Relaxed structures: Ibam Ba2ZnAs2(010) on Fm-3m BaSe(100)

1 cell of Ba2ZnAs2(010) on 2 of BaSe(100), with [100] along [001]; the film is strained by +1.0% and −4.0% in the plane and +1.4% along its normal. The learned potential PET-MAD placed the film on the substrate, for up to three pairs of terminations. DFT then relaxed up to 6 Å on each side of the interface, with the rest of the substrate held and the rest of the film rigid, and the same atoms of each slab alone.

The interface (16 As, 28 Ba, 12 Se and 8 Zn atoms), relaxed in r2SCAN+rVV10:
64
Lattice="4.6734 4.6734 0 -4.6734 4.6734 0 0 0 57.6" pbc="T T F"
Se 0.002 0.005 6.892
Ba -2.334 2.341 6.915
Ba 2.339 2.34 6.915
Se 0.002 4.679 6.892
Ba 0.003 0.005 10.144
Se -2.335 2.343 10.15
Se 2.338 2.343 10.15
Ba 0.003 4.679 10.144
Se 0 0 13.465
Ba -2.337 2.337 13.465
Ba 2.337 2.337 13.465
Se 0 4.673 13.465
Ba 0 0 16.77
Se -2.337 2.337 16.77
Se 2.337 2.337 16.77
Ba 0 4.673 16.77
Ba -2.318 2.35 20.067
Se 0.022 4.689 20.084
Ba -2.347 6.994 20.067
Se -0.013 9.329 20.084
Se -2.27 2.393 23.325
Se -2.386 6.95 23.325
Ba 0.071 4.733 23.411
Ba -0.053 9.281 23.412
Ba -2.109 2.539 26.575
Ba -2.53 6.79 26.576
As 0.217 4.867 26.989
As -0.185 9.138 26.988
Zn 2.354 4.665 28.455
Zn 0.017 7.002 28.455
As 2.126 6.772 29.905
As -2.09 7.231 29.905
Ba -0.232 4.417 30.352
Ba -4.404 4.914 30.35
Ba 2.12 6.748 33.329
Ba -2.062 7.246 33.329
As -0.203 4.446 33.779
As -4.414 4.874 33.781
Zn 0.032 2.324 35.234
Zn -2.306 4.661 35.241
As -2.076 2.536 36.694
As -2.537 6.782 36.695
Ba 0.276 4.908 37.147
Ba -0.216 9.085 37.145
Ba -2.062 2.572 40.139
Ba -2.554 6.748 40.14
As 0.26 4.874 40.592
As -0.203 9.12 40.59
Zn 0.032 6.998 42.045
Zn 2.368 4.661 42.052
As 2.137 6.782 43.506
As -2.076 7.21 43.505
Ba -0.216 4.411 43.956
Ba -4.397 4.908 43.958
Ba 2.115 6.755 46.9
Ba -2.059 7.252 46.898
As -0.184 4.448 47.388
As -4.428 4.881 47.392
Zn 0.033 2.331 48.794
Zn -2.302 4.669 48.792
As -2.097 2.538 50.238
As -2.514 6.793 50.24
Ba 0.219 4.851 50.725
Ba -0.154 9.151 50.722

The strained slab of Ibam Ba2ZnAs2(010) alone (16 As, 16 Ba and 8 Zn atoms), relaxed in r2SCAN+rVV10:
40
Lattice="4.6734 4.6734 0 -4.6734 4.6734 0 0 0 38.4" pbc="T T F"
Ba -2.111 2.523 7.132
Ba -2.498 6.81 7.134
As 0.223 4.857 7.599
As -0.157 9.15 7.598
Zn 2.37 4.667 9.031
Zn 0.033 7.003 9.031
As 2.154 6.787 10.456
As -2.088 7.219 10.456
Ba -0.218 4.416 10.914
Ba -4.39 4.915 10.915
Ba 2.128 6.745 13.891
Ba -2.054 7.243 13.89
As -0.195 4.444 14.34
As -4.405 4.871 14.343
Zn 0.04 2.322 15.796
Zn -2.298 4.658 15.803
As -2.068 2.534 17.256
As -2.528 6.78 17.257
Ba 0.284 4.906 17.709
Ba -0.208 9.082 17.707
Ba -2.054 2.57 20.701
Ba -2.546 6.745 20.701
As 0.268 4.871 21.153
As -0.195 9.117 21.151
Zn 2.376 4.658 22.613
Zn 0.04 6.995 22.606
As 2.145 6.78 24.067
As -2.068 7.207 24.066
Ba -0.208 4.409 24.517
Ba -4.389 4.906 24.519
Ba 2.123 6.752 27.462
Ba -2.05 7.25 27.459
As -0.176 4.445 27.949
As -4.42 4.879 27.953
Zn 0.041 2.328 29.355
Zn -2.294 4.667 29.353
As -2.088 2.536 30.799
As -2.506 6.791 30.802
Ba 0.227 4.848 31.286
Ba -0.146 9.149 31.283
